Relaxed structures from a DFT study of one K atom on free-standing monolayer 1H-WS2 with a vacancy of one W and all its six S neighbours

They can include metastable forms and reference structures, such as a clean host or a free molecule. Learned potentials proposed many of the starting structures, and made any amorphous part.

A slab (KS48W26, net moment 1 μB), relaxed in r2SCAN+rVV10:
75
Lattice="14.2655 8.2362 0 -14.2655 8.2362 0 0 0 17" pbc="T T F"
S -7.86 4.539 6.523
S -4.683 4.499 6.535
S 4.681 4.499 6.535
S 7.858 4.538 6.522
S -1.544 4.564 6.474
S 1.542 4.564 6.474
S -9.556 7.266 6.494
S -6.34 7.298 6.527
S -3.156 7.343 6.522
S 3.154 7.344 6.521
S 6.338 7.298 6.526
S 9.554 7.265 6.493
S -0.001 7.391 6.51
S -8.03 10.037 6.535
S 8.028 10.037 6.535
S -4.78 10.078 6.527
S 4.778 10.078 6.527
S -1.554 10.182 6.535
S 1.552 10.183 6.535
S -3.201 12.878 6.489
S 3.198 12.878 6.489
S -11.407 9.872 6.561
S 11.406 9.872 6.561
S -0.001 13.221 6.568
W -1.353 2.834 8.046
W 1.351 2.835 8.046
W -9.465 5.466 8.083
W -6.282 5.454 8.084
W -3.127 5.481 8.071
W -0.001 5.521 8.059
W 3.125 5.482 8.07
W 6.28 5.455 8.083
W 9.462 5.466 8.083
W -11.149 7.942 8.074
W 11.147 7.941 8.073
W -7.961 8.207 8.081
W -4.758 8.237 8.082
W 4.756 8.238 8.081
W 7.959 8.207 8.081
W -1.582 8.306 8.076
W 1.58 8.306 8.076
W -9.663 10.89 8.078
W 9.661 10.89 8.078
W -6.405 10.951 8.085
W -3.18 11.028 8.079
W 3.178 11.028 8.079
W 6.403 10.951 8.085
W -0.001 11.173 8.084
W -1.821 13.914 8.073
W 1.819 13.915 8.073
S -2.809 1.627 9.588
S 2.807 1.628 9.588
S -7.86 4.54 9.647
S -4.67 4.5 9.627
S -1.524 4.546 9.641
S 1.522 4.547 9.641
S 4.669 4.501 9.626
S 7.858 4.54 9.647
S -6.34 7.3 9.639
S -3.15 7.334 9.633
S 3.148 7.335 9.632
S 6.338 7.3 9.638
S -0.001 7.375 9.627
S -8.035 10.035 9.631
S 8.033 10.035 9.63
S -4.775 10.077 9.638
S 4.773 10.077 9.637
S -1.557 10.176 9.626
S 1.555 10.176 9.625
S -0.001 13.256 9.596
S -9.561 7.275 9.659
S 9.559 7.275 9.658
S -3.192 12.877 9.66
S 3.189 12.876 9.66
K 0 16.439 10.526

A slab (KS48W26, net moment 1 μB), relaxed in r2SCAN+rVV10:
75
Lattice="14.2655 8.2362 0 -14.2655 8.2362 0 0 0 17" pbc="T T F"
S -7.882 4.552 6.54
S -1.541 4.558 6.509
S 1.553 4.559 6.508
S -9.56 7.306 6.519
S -6.337 7.301 6.548
S -3.155 7.336 6.549
S 3.16 7.342 6.549
S 9.561 7.266 6.524
S 0.003 7.377 6.539
S 4.777 10.076 6.549
S -6.393 12.778 6.55
S -3.191 12.872 6.523
S 3.16 12.863 6.517
S 2.907 1.688 6.576
S -4.688 4.499 6.559
S 4.699 4.519 6.559
S 6.345 7.302 6.554
S 11.412 9.87 6.586
S -8.01 10.047 6.56
S 8.024 10.041 6.558
S -4.775 10.074 6.554
S -1.563 10.157 6.558
S 1.554 10.161 6.559
S -0.023 13.152 6.582
W 4.624 2.677 8.1
W -1.348 2.819 8.072
W 1.365 2.822 8.081
W -9.5 5.486 8.09
W -6.295 5.458 8.102
W -3.13 5.476 8.097
W 0.008 5.514 8.09
W 3.139 5.486 8.101
W 6.296 5.46 8.113
W 11.158 7.936 8.101
W -11.169 8.038 8.079
W -7.956 8.21 8.1
W -4.758 8.234 8.109
W 4.759 8.241 8.109
W 7.961 8.214 8.108
W -1.578 8.291 8.105
W 1.582 8.295 8.103
W 9.656 10.889 8.102
W -6.393 10.955 8.113
W -3.177 11.014 8.108
W 3.177 11.023 8.098
W 6.394 10.96 8.104
W -0.011 11.145 8.104
W -4.794 13.698 8.113
W -1.808 13.923 8.101
W 1.726 13.892 8.076
S -2.81 1.63 9.613
S 2.861 1.66 9.622
S -4.683 4.5 9.648
S -0.008 13.19 9.623
S -1.524 4.538 9.664
S 1.536 4.543 9.672
S 4.686 4.515 9.657
S -7.892 4.559 9.655
S -9.583 7.301 9.66
S -6.345 7.298 9.662
S -3.152 7.325 9.661
S 3.155 7.336 9.662
S 6.344 7.307 9.666
S 9.565 7.277 9.685
S 0.004 7.364 9.658
S -8.021 10.038 9.656
S 8.025 10.044 9.654
S -4.772 10.071 9.667
S 4.772 10.084 9.661
S -1.56 10.156 9.656
S 1.559 10.164 9.65
S -6.395 12.778 9.678
S -3.179 12.87 9.686
S 3.154 12.885 9.66
K -0.037 16.441 10.492
